Relaxed structures from a DFT study of N on O's site next to interstitial H in MgO (Fm-3m)

They can include metastable forms, forms that only their symmetry keeps from distorting, and reference structures, such as a clean host or a free molecule. Many lattices were held, and may come from another functional. Learned potentials proposed many of the starting structures, and made any amorphous part.

A supercell with the defect (1 H, 39 Mg, 1 N and 38 O atoms), relaxed in r2SCAN:
79
Lattice="-6.3057 4.2038 -6.3057 4.2038 6.3057 -6.3057 6.3057 -4.2038 -6.3057" pbc="T T T"
O 4.201 6.304 -16.81
Mg 2.104 4.209 -14.714
O 4.203 4.205 -14.716
Mg 6.306 4.201 -14.716
O 2.098 6.309 -14.717
O -0.001 2.104 -12.605
Mg 2.1 2.118 -12.594
O 4.2 2.096 -12.611
Mg 6.303 2.083 -12.628
O 8.4 2.098 -12.603
Mg 10.49 2.102 -12.594
Mg 0.017 4.207 -12.629
O 2.102 4.211 -12.61
Mg 4.196 4.204 -12.621
O 6.301 4.173 -12.635
O 0.007 6.31 -12.613
Mg 2.107 6.312 -12.614
O 4.2 6.305 -12.618
Mg 0.001 8.405 -12.611
Mg 6.246 4.103 -10.569
Mg -2 4.264 -10.569
Mg 2.1 -0.003 -10.502
O 4.201 -0.002 -10.509
Mg 6.308 -0.008 -10.511
O 8.412 -0.002 -10.508
O -2.105 2.104 -10.516
Mg -0.001 2.097 -10.507
O 2.094 2.097 -10.505
Mg 4.186 2.084 -10.508
O 6.299 2.081 -10.515
Mg 8.408 2.098 -10.506
O 0.021 4.209 -10.516
Mg 2.104 4.204 -10.506
O 4.18 4.174 -10.514
O -2.07 6.33 -10.514
Mg 0.02 6.323 -10.511
O 2.108 6.309 -10.507
Mg 4.2 6.295 -10.498
Mg -2.096 8.41 -10.509
O 0.008 8.414 -10.509
O 4.202 -2.1 -8.407
Mg 6.297 -2.094 -8.407
Mg -0.002 0.003 -8.405
O 2.104 -0.001 -8.406
Mg 4.208 0.001 -8.41
O 6.31 0.003 -8.414
Mg -2.112 2.112 -8.417
O -0.003 2.104 -8.411
Mg 2.1 2.102 -8.404
O 4.204 2.102 -8.41
Mg 6.305 2.102 -8.405
O -2.104 4.21 -8.41
Mg 0.003 4.2 -8.405
O 2.101 4.204 -8.406
Mg 4.202 4.205 -8.408
O 6.298 4.206 -8.41
O -4.209 6.33 -8.377
Mg -2.102 6.305 -8.409
O 0.003 6.3 -8.414
Mg 2.1 6.307 -8.401
O 4.179 6.31 -8.376
Mg -4.264 4.263 -8.307
Mg 4.202 -2.101 -6.305
Mg 2.114 -0.011 -6.31
O 4.235 0.005 -6.33
O -2.104 2.106 -6.308
Mg 0.004 2.097 -6.304
O 2.105 2.107 -6.311
Mg 4.205 2.112 -6.314
O -4.211 4.209 -6.285
Mg -2.099 4.2 -6.305
O 0 4.199 -6.307
Mg 2.103 4.199 -6.304
O 4.206 4.207 -6.305
N 2.1 0.002 -4.206
Mg -2.097 2.105 -4.204
O -0.004 2.106 -4.202
Mg 2.114 2.106 -4.193
H 2.683 -0.581 -3.624

A supercell with the defect (1 H, 39 Mg, 1 N and 38 O atoms), relaxed in HSE06:
79
Lattice="-6.3057 4.2038 -6.3057 4.2038 6.3057 -6.3057 6.3057 -4.2038 -6.3057" pbc="T T T"
O 4.201 6.304 -16.81
Mg 2.104 4.209 -14.714
O 4.203 4.205 -14.716
Mg 6.306 4.201 -14.716
O 2.098 6.309 -14.718
O -0.001 2.104 -12.605
Mg 2.1 2.118 -12.594
O 4.201 2.096 -12.611
Mg 6.303 2.083 -12.629
O 8.4 2.098 -12.603
Mg 10.489 2.103 -12.593
Mg 0.018 4.207 -12.63
O 2.102 4.211 -12.61
Mg 4.196 4.204 -12.622
O 6.3 4.173 -12.636
O 0.007 6.31 -12.613
Mg 2.107 6.313 -12.614
O 4.199 6.305 -12.618
Mg 0.001 8.406 -12.611
Mg 6.245 4.101 -10.57
Mg -1.999 4.264 -10.57
Mg 2.1 -0.003 -10.502
O 4.202 -0.002 -10.509
Mg 6.308 -0.008 -10.511
O 8.412 -0.002 -10.508
O -2.106 2.105 -10.516
Mg -0.001 2.097 -10.507
O 2.094 2.097 -10.505
Mg 4.185 2.083 -10.509
O 6.298 2.08 -10.515
Mg 8.408 2.098 -10.507
O 0.021 4.21 -10.516
Mg 2.103 4.204 -10.507
O 4.179 4.173 -10.514
O -2.069 6.33 -10.514
Mg 0.021 6.324 -10.511
O 2.108 6.309 -10.507
Mg 4.201 6.295 -10.498
Mg -2.096 8.409 -10.509
O 0.008 8.413 -10.509
O 4.202 -2.1 -8.407
Mg 6.297 -2.094 -8.407
Mg -0.002 0.003 -8.405
O 2.103 -0.001 -8.406
Mg 4.207 0.001 -8.41
O 6.31 0.004 -8.414
Mg -2.112 2.113 -8.418
O -0.003 2.104 -8.411
Mg 2.1 2.102 -8.404
O 4.204 2.102 -8.41
Mg 6.305 2.102 -8.405
O -2.105 4.21 -8.411
Mg 0.003 4.2 -8.405
O 2.101 4.204 -8.406
Mg 4.202 4.205 -8.408
O 6.298 4.208 -8.411
O -4.209 6.33 -8.377
Mg -2.103 6.305 -8.409
O 0.003 6.299 -8.413
Mg 2.1 6.307 -8.401
O 4.179 6.311 -8.376
Mg -4.264 4.264 -8.306
Mg 4.202 -2.101 -6.305
Mg 2.114 -0.011 -6.309
O 4.235 0.006 -6.33
O -2.104 2.106 -6.308
Mg 0.004 2.096 -6.304
O 2.105 2.106 -6.311
Mg 4.205 2.112 -6.315
O -4.211 4.209 -6.284
Mg -2.098 4.201 -6.305
O 0 4.199 -6.308
Mg 2.103 4.199 -6.304
O 4.206 4.207 -6.305
N 2.102 0.001 -4.205
Mg -2.096 2.105 -4.204
O -0.004 2.107 -4.202
Mg 2.115 2.105 -4.192
H 2.684 -0.583 -3.622

A supercell with the defect (1 H, 39 Mg, 1 N and 38 O atoms), relaxed in PBEsol:
79
Lattice="-6.3057 4.2038 -6.3057 4.2038 6.3057 -6.3057 6.3057 -4.2038 -6.3057" pbc="T T T"
O 4.2 6.305 -16.81
Mg 2.104 4.21 -14.715
O 4.203 4.206 -14.716
Mg 6.305 4.201 -14.717
O 2.098 6.31 -14.717
O -0.002 2.104 -12.605
Mg 2.099 2.119 -12.594
O 4.2 2.096 -12.612
Mg 6.303 2.082 -12.63
O 8.399 2.099 -12.603
Mg 10.489 2.103 -12.593
Mg 0.018 4.208 -12.631
O 2.103 4.212 -12.611
Mg 4.196 4.204 -12.622
O 6.3 4.173 -12.637
O 0.007 6.311 -12.614
Mg 2.107 6.313 -12.614
O 4.201 6.305 -12.616
Mg 0 8.407 -12.611
Mg 6.243 4.101 -10.572
Mg -2 4.266 -10.572
Mg 2.099 -0.003 -10.502
O 4.202 -0.002 -10.51
Mg 6.309 -0.008 -10.512
O 8.412 -0.002 -10.509
O -2.108 2.106 -10.516
Mg -0.002 2.098 -10.507
O 2.094 2.097 -10.505
Mg 4.185 2.083 -10.509
O 6.298 2.079 -10.516
Mg 8.407 2.099 -10.507
O 0.022 4.21 -10.516
Mg 2.103 4.204 -10.507
O 4.178 4.173 -10.515
O -2.07 6.331 -10.515
Mg 0.021 6.324 -10.511
O 2.108 6.309 -10.507
Mg 4.204 6.295 -10.497
Mg -2.097 8.41 -10.509
O 0.007 8.414 -10.509
O 4.202 -2.1 -8.407
Mg 6.296 -2.093 -8.407
Mg -0.002 0.004 -8.405
O 2.103 -0.001 -8.406
Mg 4.207 0.001 -8.411
O 6.31 0.004 -8.415
Mg -2.112 2.113 -8.418
O -0.003 2.104 -8.411
Mg 2.1 2.102 -8.403
O 4.204 2.103 -8.411
Mg 6.305 2.103 -8.406
O -2.106 4.21 -8.413
Mg 0.002 4.2 -8.406
O 2.1 4.204 -8.406
Mg 4.202 4.206 -8.409
O 6.298 4.209 -8.413
O -4.209 6.331 -8.377
Mg -2.103 6.305 -8.41
O 0.002 6.299 -8.414
Mg 2.099 6.307 -8.401
O 4.178 6.311 -8.376
Mg -4.266 4.266 -8.306
Mg 4.201 -2.1 -6.305
Mg 2.115 -0.012 -6.307
O 4.235 0.006 -6.331
O -2.104 2.106 -6.308
Mg 0.004 2.096 -6.303
O 2.105 2.105 -6.309
Mg 4.205 2.112 -6.315
O -4.212 4.21 -6.283
Mg -2.099 4.201 -6.305
O 0 4.198 -6.308
Mg 2.103 4.199 -6.304
O 4.205 4.208 -6.305
N 2.105 -0.003 -4.201
Mg -2.096 2.104 -4.204
O -0.002 2.105 -4.202
Mg 2.115 2.102 -4.191
H 2.697 -0.596 -3.609

A supercell with the defect (1 H, 39 Mg, 1 N and 38 O atoms), relaxed in RPBE:
79
Lattice="-6.3057 4.2038 -6.3057 4.2038 6.3057 -6.3057 6.3057 -4.2038 -6.3057" pbc="T T T"
O 4.201 6.305 -16.81
Mg 2.104 4.21 -14.714
O 4.203 4.206 -14.716
Mg 6.305 4.201 -14.717
O 2.098 6.311 -14.717
O -0.001 2.104 -12.606
Mg 2.1 2.118 -12.594
O 4.201 2.096 -12.611
Mg 6.303 2.083 -12.629
O 8.4 2.099 -12.603
Mg 10.49 2.103 -12.593
Mg 0.017 4.207 -12.63
O 2.103 4.212 -12.61
Mg 4.197 4.205 -12.621
O 6.301 4.174 -12.636
O 0.006 6.31 -12.613
Mg 2.107 6.313 -12.613
O 4.201 6.305 -12.616
Mg 0 8.406 -12.611
Mg 6.246 4.104 -10.569
Mg -2.002 4.263 -10.569
Mg 2.1 -0.002 -10.501
O 4.202 -0.002 -10.51
Mg 6.309 -0.009 -10.512
O 8.412 -0.002 -10.509
O -2.107 2.106 -10.516
Mg -0.002 2.098 -10.507
O 2.094 2.097 -10.504
Mg 4.186 2.083 -10.509
O 6.299 2.079 -10.515
Mg 8.407 2.099 -10.507
O 0.022 4.209 -10.516
Mg 2.104 4.204 -10.507
O 4.179 4.175 -10.514
O -2.071 6.33 -10.514
Mg 0.02 6.323 -10.511
O 2.108 6.308 -10.507
Mg 4.204 6.294 -10.497
Mg -2.097 8.411 -10.509
O 0.007 8.414 -10.509
O 4.202 -2.1 -8.407
Mg 6.297 -2.094 -8.407
Mg -0.002 0.003 -8.404
O 2.103 -0.001 -8.406
Mg 4.207 0.001 -8.411
O 6.31 0.004 -8.414
Mg -2.112 2.113 -8.417
O -0.004 2.104 -8.41
Mg 2.1 2.102 -8.403
O 4.204 2.103 -8.41
Mg 6.305 2.103 -8.405
O -2.106 4.21 -8.412
Mg 0.002 4.2 -8.406
O 2.1 4.204 -8.406
Mg 4.202 4.206 -8.408
O 6.298 4.209 -8.412
O -4.208 6.331 -8.378
Mg -2.103 6.306 -8.41
O 0.002 6.299 -8.414
Mg 2.099 6.307 -8.401
O 4.178 6.311 -8.377
Mg -4.263 4.263 -8.308
Mg 4.201 -2.1 -6.306
Mg 2.115 -0.012 -6.308
O 4.234 0.005 -6.331
O -2.104 2.106 -6.309
Mg 0.004 2.096 -6.303
O 2.105 2.104 -6.309
Mg 4.204 2.111 -6.314
O -4.211 4.209 -6.283
Mg -2.099 4.201 -6.305
O 0 4.198 -6.308
Mg 2.103 4.199 -6.304
O 4.205 4.207 -6.305
N 2.102 0 -4.204
Mg -2.096 2.104 -4.204
O -0.002 2.104 -4.202
Mg 2.116 2.103 -4.191
H 2.689 -0.588 -3.617
